Relaxed crystal structures

Na4SrSb2 (R-3m), relaxed in HSE06+D3:
{"group": "R-3m", "cell": {"a": 5.125, "c": 25.295}, "sites": [["Sr", "3a", 0, 0, 0], ["Na", "6c", 0, 0, 0.1373], ["Na", "6c", 0, 0, 0.4094], ["Sb", "6c", 0, 0, 0.2587]]}

Na4SrBi2 (R-3m), relaxed in HSE06+D3:
{"group": "R-3m", "cell": {"a": 5.209, "c": 25.667}, "sites": [["Sr", "3a", 0, 0, 0], ["Na", "6c", 0, 0, 0.1375], ["Na", "6c", 0, 0, 0.4108], ["Bi", "6c", 0, 0, 0.2594]]}

Na2SrMg2Ge2 (R-3m), relaxed in HSE06+D3:
{"group": "R-3m", "cell": {"a": 4.635, "c": 26.466}, "sites": [["Sr", "3a", 0, 0, 0], ["Na", "6c", 0, 0, 0.1401], ["Mg", "6c", 0, 0, 0.4141], ["Ge", "6c", 0, 0, 0.2572]]}

Na4HgP2 (R-3m), relaxed in HSE06+D3:
{"group": "R-3m", "cell": {"a": 4.855, "c": 25.087}, "sites": [["Hg", "3a", 0, 0, 0], ["Na", "6c", 0, 0, 0.2065], ["Na", "6c", 0, 0, 0.4044], ["P", "6c", 0, 0, 0.0944]]}

CaGa2Te2S2 (R-3m), relaxed in HSE06+D3:
{"group": "R-3m", "cell": {"a": 4.089, "c": 38.852}, "sites": [["Ca", "3a", 0, 0, 0], ["Ga", "6c", 0, 0, 0.2402], ["Te", "6c", 0, 0, 0.1242], ["S", "6c", 0, 0, 0.2962]]}

Na2Li2SrBi2 (R-3m), relaxed in HSE06+D3:
{"group": "R-3m", "cell": {"a": 4.834, "c": 26.488}, "sites": [["Sr", "3a", 0, 0, 0], ["Na", "6c", 0, 0, 0.1365], ["Li", "6c", 0, 0, 0.4132], ["Bi", "6c", 0, 0, 0.2566]]}

Na2Li2BaBi2 (R-3m), relaxed in HSE06+D3:
{"group": "R-3m", "cell": {"a": 4.889, "c": 27.478}, "sites": [["Ba", "3a", 0, 0, 0], ["Na", "6c", 0, 0, 0.1372], ["Li", "6c", 0, 0, 0.4219], ["Bi", "6c", 0, 0, 0.2525]]}

K2Li2SrBi2 (R-3m), relaxed in HSE06+D3:
{"group": "R-3m", "cell": {"a": 5.033, "c": 28.347}, "sites": [["Sr", "3a", 0, 0, 0], ["K", "6c", 0, 0, 0.1336], ["Li", "6c", 0, 0, 0.3882], ["Bi", "6c", 0, 0, 0.2666]]}

K2Li2BaBi2 (R-3m), relaxed in HSE06+D3:
{"group": "R-3m", "cell": {"a": 5.057, "c": 29.832}, "sites": [["Ba", "3a", 0, 0, 0], ["K", "6c", 0, 0, 0.1351], ["Li", "6c", 0, 0, 0.4029], ["Bi", "6c", 0, 0, 0.2617]]}

Na2Li2CaBi2 (R-3m), relaxed in HSE06+D3:
{"group": "R-3m", "cell": {"a": 4.811, "c": 25.29}, "sites": [["Ca", "3a", 0, 0, 0], ["Na", "6c", 0, 0, 0.1352], ["Li", "6c", 0, 0, 0.3973], ["Bi", "6c", 0, 0, 0.2612]]}

Na4CaBi2 (R-3m), relaxed in HSE06+D3:
{"group": "R-3m", "cell": {"a": 5.163, "c": 24.979}, "sites": [["Ca", "3a", 0, 0, 0], ["Na", "6c", 0, 0, 0.1364], ["Na", "6c", 0, 0, 0.4017], ["Bi", "6c", 0, 0, 0.262]]}

Na4SrBi2 (I41/amd), relaxed in HSE06+D3:
{"group": "I4_1/amd", "origin": 1, "cell": {"a": 7.337, "c": 14.791}, "sites": [["Sr", "4a", 0, 0, 0], ["Bi", "8e", 0, 0, 0.2297], ["Na", "16f", 0.3002, 0.25, 0.125]]}

Na4SrBi2 (Fd-3m), relaxed in HSE06+D3:
{"group": "Fd-3m", "origin": 2, "cell": {"a": 14.82}, "sites": [["Sr", "16c", 0, 0, 0], ["Bi", "32e", 0.2421, 0.2421, 0.2421], ["Na", "8a", 0.125, 0.125, 0.125], ["Na", "8b", 0.375, 0.375, 0.375], ["Na", "48f", 0.4025, 0.125, 0.125]]}

Na4CaBi2 (P21/m), relaxed in HSE06+D3:
{"group": "P2_1/m", "cell": {"a": 9.135, "b": 4.967, "c": 9.101, "beta": 111.79}, "sites": [["Na", "2e", 0.0939, 0.25, 0.0937], ["Na", "2e", 0.3399, 0.25, 0.8869], ["Na", "2e", 0.6782, 0.25, 0.8451], ["Na", "2e", 0.8874, 0.25, 0.3565], ["Ca", "2e", 0.3137, 0.25, 0.4817], ["Bi", "2e", 0.5249, 0.25, 0.2641], ["Bi", "2e", 0.9529, 0.25, 0.7209]]}

Na4CaBi2 (I-42d), relaxed in HSE06+D3:
{"group": "I-42d", "cell": {"a": 7.428, "c": 14.277}, "sites": [["Ca", "4a", 0, 0, 0], ["Bi", "8d", 0.2453, 0.25, 0.125], ["Na", "8d", 0.6749, 0.25, 0.125], ["Na", "8c", 0, 0, 0.2432]]}

Na2Li2SrBi2 (R-3m), relaxed in r2SCAN+rVV10:
{"group": "R-3m", "cell": {"a": 4.953, "c": 27.357}, "sites": [["Sr", "3a", 0, 0, 0], ["Na", "6c", 0, 0, 0.1357], ["Li", "6c", 0, 0, 0.4124], ["Bi", "6c", 0, 0, 0.2566]]}
